Relaxed surfaces of BaBi2O4 (R-3m)

Miller indices refer to the conventional cell with roughly a = 4.0 Å, c = 30.1 Å. A slab's termination, or an adsorbate's site, needn't be the most stable one. Unless it was free, the lattice is the bulk crystal's, which may come from another functional.

A (0001) slab (2 Ba, 4 Bi and 8 O atoms), relaxed in r2SCAN+rVV10:
14
Lattice="4.024 0 0 -2.012 3.4849 0 0 0 32.5223" pbc="T T F"
O 0 0 7.939
Bi 2.012 1.162 7.908
O 2.012 1.162 9.914
Ba 0 0 11.204
O 0 2.323 12.498
O 0 0 14.516
Bi 0 2.323 14.512
Bi 0 0 18.01
O 0 2.323 18.007
O 0 0 20.024
Ba 0 2.323 21.318
O 2.012 1.162 22.608
Bi 2.012 1.162 24.615
O 0 2.323 24.584
